Relaxed crystal structures

K3MoO4(OH) (Pnma), relaxed in HSE06:
{"group": "Pnma", "cell": {"a": 11.152, "b": 8.362, "c": 8.171}, "sites": [["K", "4c", 0.052, 0.25, 0.2301], ["K", "8d", 0.2427, 0.5217, 0.9744], ["Mo", "4c", 0.0021, 0.25, 0.7455], ["O", "4c", 0.0819, 0.25, 0.5599], ["O", "4c", 0.1054, 0.25, 0.9082], ["O", "4c", 0.3039, 0.25, 0.2563], ["O", "8d", 0.0891, 0.5791, 0.2415], ["H", "4c", 0.3304, 0.25, 0.145]]}

Na3MoO4(OH) (Pnma), relaxed in HSE06:
{"group": "Pnma", "cell": {"a": 5.488, "b": 7.815, "c": 13.156}, "sites": [["Na", "4c", 0.2298, 0.25, 0.1007], ["Na", "8d", 0.2429, 0.5149, 0.8292], ["Mo", "4c", 0.2204, 0.25, 0.5857], ["O", "4c", 0.0389, 0.25, 0.2769], ["O", "4c", 0.3371, 0.25, 0.462], ["O", "4c", 0.3978, 0.25, 0.9198], ["O", "8d", 0.1811, 0.5665, 0.1506], ["H", "4c", 0.3761, 0.25, 0.2499]]}

NaMgMoO4(OH) (Pnma), relaxed in HSE06:
{"group": "Pnma", "cell": {"a": 7.877, "b": 6.208, "c": 9.128}, "sites": [["Na", "4c", 0.1342, 0.25, 0.3143], ["Mg", "4a", 0, 0, 0], ["Mo", "4c", 0.1354, 0.25, 0.6777], ["O", "4c", 0.1354, 0.25, 0.0683], ["O", "4c", 0.327, 0.25, 0.5722], ["O", "4c", 0.4714, 0.25, 0.9483], ["O", "8d", 0.1201, 0.0183, 0.7873], ["H", "4c", 0.2504, 0.25, 0.0322]]}

Na5Mo2O8(OH)·H2O (P21/m), relaxed in HSE06:
{"group": "P2_1/m", "cell": {"a": 5.601, "b": 7.982, "c": 12.5, "beta": 90.03}, "sites": [["Na", "2e", 0.2238, 0.25, 0.381], ["Na", "4f", 0.2098, 0.5113, 0.6772], ["Na", "4f", 0.2708, 0.0013, 0.1675], ["Mo", "2e", 0.212, 0.25, 0.9128], ["Mo", "2e", 0.6941, 0.25, 0.5819], ["O", "2e", 0.273, 0.25, 0.052], ["O", "2e", 0.3789, 0.25, 0.5776], ["O", "2e", 0.5248, 0.25, 0.2451], ["O", "2e", 0.8028, 0.25, 0.4507], ["O", "2e", 0.9022, 0.25, 0.891], ["O", "2e", 0.9688, 0.25, 0.236], ["O", "4f", 0.2056, 0.5678, 0.3528], ["O", "4f", 0.3313, 0.0735, 0.85], ["H", "2e", 0.0011, 0.25, 0.1605], ["H", "2e", 0.4729, 0.25, 0.171], ["H", "2e", 0.7115, 0.25, 0.2364]]}

NaMg2Mo2O8(OH)·H2O (Cm), relaxed in HSE06:
{"group": "Cm", "cell": {"a": 9.405, "b": 6.359, "c": 7.668, "beta": 116.05}, "sites": [["Na", "2a", 0.0033, 0, 0.0024], ["Mg", "4b", 0.249, 0.2438, 0.5067], ["Mo", "2a", 0.4225, 0, 0.2208], ["Mo", "2a", 0.5839, 0, 0.7871], ["O", "2a", 0.3348, 0, 0.3886], ["O", "2a", 0.6749, 0, 0.6223], ["O", "4b", 0.0412, 0.2771, 0.2494], ["O", "4b", 0.9655, 0.277, 0.7561], ["O", "2a", 0.2681, 0, 0.993], ["O", "2a", 0.7359, 0, 0.0182], ["O", "2a", 0.8505, 0, 0.416], ["O", "2a", 0.1511, 0, 0.5839], ["H", "2a", 0.8172, 0, 0.2757], ["H", "2a", 0.1794, 0, 0.7214], ["H", "2a", 0.9739, 0, 0.4835]]}

K5Mo2O8(OH)·H2O (P21/m), relaxed in r2SCAN:
{"group": "P2_1/m", "cell": {"a": 5.784, "b": 8.948, "c": 13.41, "beta": 91.7}, "sites": [["K", "2e", 0.2493, 0.25, 0.3847], ["K", "4f", 0.2191, 0.5036, 0.1523], ["K", "4f", 0.2814, 0.5072, 0.6744], ["Mo", "2e", 0.3198, 0.25, 0.9233], ["Mo", "2e", 0.8248, 0.25, 0.5836], ["O", "2e", 0.1304, 0.25, 0.5798], ["O", "2e", 0.2155, 0.25, 0.0469], ["O", "2e", 0.5149, 0.25, 0.2314], ["O", "2e", 0.6244, 0.25, 0.927], ["O", "2e", 0.7173, 0.25, 0.4585], ["O", "2e", 0.9422, 0.25, 0.2277], ["O", "4f", 0.2267, 0.0884, 0.8578], ["O", "4f", 0.2612, 0.5845, 0.3545], ["H", "2e", 0.4639, 0.25, 0.1622], ["H", "2e", 0.7549, 0.25, 0.2234], ["H", "2e", 0.9876, 0.25, 0.1587]]}

KCa2Mo2O8(OH)·H2O (Cm), relaxed in r2SCAN:
{"group": "Cm", "cell": {"a": 9.915, "b": 7.145, "c": 7.978, "beta": 115.69}, "sites": [["K", "2a", 0.0038, 0, 0.0055], ["Ca", "4b", 0.25, 0.2455, 0.5084], ["Mo", "2a", 0.4112, 0, 0.2059], ["Mo", "2a", 0.5957, 0, 0.8068], ["O", "2a", 0.3158, 0, 0.3552], ["O", "2a", 0.6928, 0, 0.6596], ["O", "4b", 0.025, 0.2986, 0.2483], ["O", "4b", 0.982, 0.2988, 0.7624], ["O", "2a", 0.2744, 0, 0.9781], ["O", "2a", 0.7315, 0, 0.0363], ["O", "2a", 0.8593, 0, 0.415], ["O", "2a", 0.1408, 0, 0.5837], ["H", "2a", 0.8269, 0, 0.28], ["H", "2a", 0.1671, 0, 0.7159], ["H", "2a", 0.9771, 0, 0.4821]]}

RbSr2Mo2O8(OH)·H2O (Cm), relaxed in r2SCAN:
{"group": "Cm", "cell": {"a": 10.214, "b": 7.697, "c": 8.068, "beta": 114.92}, "sites": [["Rb", "2a", 0.0059, 0, 0.008], ["Sr", "4b", 0.2511, 0.2458, 0.5107], ["Mo", "2a", 0.4073, 0, 0.1993], ["Mo", "2a", 0.6021, 0, 0.817], ["O", "2a", 0.3064, 0, 0.3378], ["O", "2a", 0.7041, 0, 0.6801], ["O", "4b", 0.0169, 0.312, 0.2481], ["O", "4b", 0.9927, 0.3122, 0.7666], ["O", "2a", 0.282, 0, 0.9722], ["O", "2a", 0.7274, 0, 0.0451], ["O", "2a", 0.8639, 0, 0.4158], ["O", "2a", 0.1334, 0, 0.5811], ["H", "2a", 0.8311, 0, 0.2828], ["H", "2a", 0.1603, 0, 0.7117], ["H", "2a", 0.9778, 0, 0.4813]]}

KCa2Mo2O8(OH)·H2O (Cm), relaxed in HSE06:
{"group": "Cm", "cell": {"a": 9.953, "b": 7.221, "c": 8.031, "beta": 115.86}, "sites": [["K", "2a", 0.0045, 0, 0.0063], ["Ca", "4b", 0.2499, 0.2447, 0.5097], ["Mo", "2a", 0.4109, 0, 0.2089], ["Mo", "2a", 0.597, 0, 0.8062], ["O", "2a", 0.3147, 0, 0.3539], ["O", "2a", 0.6953, 0, 0.6634], ["O", "4b", 0.024, 0.3023, 0.2527], ["O", "4b", 0.984, 0.3026, 0.76], ["O", "2a", 0.2769, 0, 0.9831], ["O", "2a", 0.7297, 0, 0.034], ["O", "2a", 0.8583, 0, 0.4149], ["O", "2a", 0.142, 0, 0.5831], ["H", "2a", 0.8251, 0, 0.2809], ["H", "2a", 0.1687, 0, 0.7142], ["H", "2a", 0.9739, 0, 0.4795]]}

RbCa2Mo2O8(OH)·H2O (Cm), relaxed in HSE06:
{"group": "Cm", "cell": {"a": 10.033, "b": 7.292, "c": 8.075, "beta": 115.32}, "sites": [["Rb", "2a", 0.0055, 0, 0.0073], ["Ca", "4b", 0.2501, 0.2439, 0.5109], ["Mo", "2a", 0.4147, 0, 0.2149], ["Mo", "2a", 0.5946, 0, 0.8018], ["O", "2a", 0.3122, 0, 0.3516], ["O", "2a", 0.6985, 0, 0.6665], ["O", "4b", 0.0266, 0.3041, 0.2631], ["O", "4b", 0.9828, 0.3044, 0.7511], ["O", "2a", 0.2896, 0, -0.0116], ["O", "2a", 0.7188, 0, 0.0301], ["O", "2a", 0.858, 0, 0.4147], ["O", "2a", 0.1422, 0, 0.582], ["H", "2a", 0.8242, 0, 0.2819], ["H", "2a", 0.1679, 0, 0.7117], ["H", "2a", 0.9713, 0, 0.4764]]}

RbCa2Mo2O8(OH)·H2O (P1), relaxed in HSE06:
{"group": "P1", "cell": {"a": 6.493, "b": 7.706, "c": 6.177, "alpha": 95.8, "beta": 109.52, "gamma": 109.63}, "sites": [["Ca", "1a", 0, 0, 0], ["Ca", "1a", 0.3187, 0.7894, 0.7535], ["Rb", "1a", 0.7273, 0.2964, 0.3319], ["Mo", "1a", 0.3648, 0.2928, 0.672], ["Mo", "1a", 0.6808, 0.7662, 0.3568], ["O", "1a", 0.3012, 0.1268, 0.8456], ["O", "1a", 0.6736, 0.8932, 0.1278], ["O", "1a", 0.2655, 0.1577, 0.3861], ["O", "1a", 0.656, 0.884, 0.606], ["O", "1a", 0.2305, 0.4565, 0.6699], ["O", "1a", 0.9492, 0.7388, 0.4511], ["O", "1a", 0.6721, 0.4139, 0.7729], ["O", "1a", 0.4611, 0.5411, 0.242], ["O", "1a", 0.9945, 0.3054, 0.0357], ["O", "1a", 0.1207, 0.7648, 0.9839], ["H", "1a", 0.8904, 0.3525, 0.9259], ["H", "1a", 0.1555, 0.404, 0.1018], ["H", "1a", 0.9893, 0.6457, 0.9455]]}

RbCa2Mo2O8(OH)·H2O (Cc), relaxed in HSE06:
{"group": "Cc", "cell": {"a": 15.177, "b": 6.191, "c": 11.914, "beta": 105.1}, "sites": [["Ca", "4a", 0.002, 0.8264, 0.997], ["Ca", "4a", 0.0032, 0.509, 0.7528], ["Rb", "4a", 0.251, 0.2457, 0.7518], ["Mo", "4a", 0.8539, 0.3253, 0.9568], ["Mo", "4a", 0.149, 0.6738, 0.5483], ["O", "4a", 0.9161, 0.5195, 0.8954], ["O", "4a", 0.0874, 0.4746, 0.6076], ["O", "4a", 0.8835, 0.0622, 0.9258], ["O", "4a", 0.1166, 0.9329, 0.5813], ["O", "4a", 0.88, 0.3673, 0.1076], ["O", "4a", 0.1233, 0.638, 0.3974], ["O", "4a", 0.7395, 0.3698, 0.8955], ["O", "4a", 0.2641, 0.6331, 0.6106], ["O", "4a", 0.0372, 0.8487, 0.822], ["O", "4a", 0.9561, 0.1489, 0.681], ["H", "4a", 0.1016, 0.8791, 0.8367], ["H", "4a", 0.89, 0.1282, 0.6624], ["H", "4a", 0.9864, 0.0276, 0.7363]]}
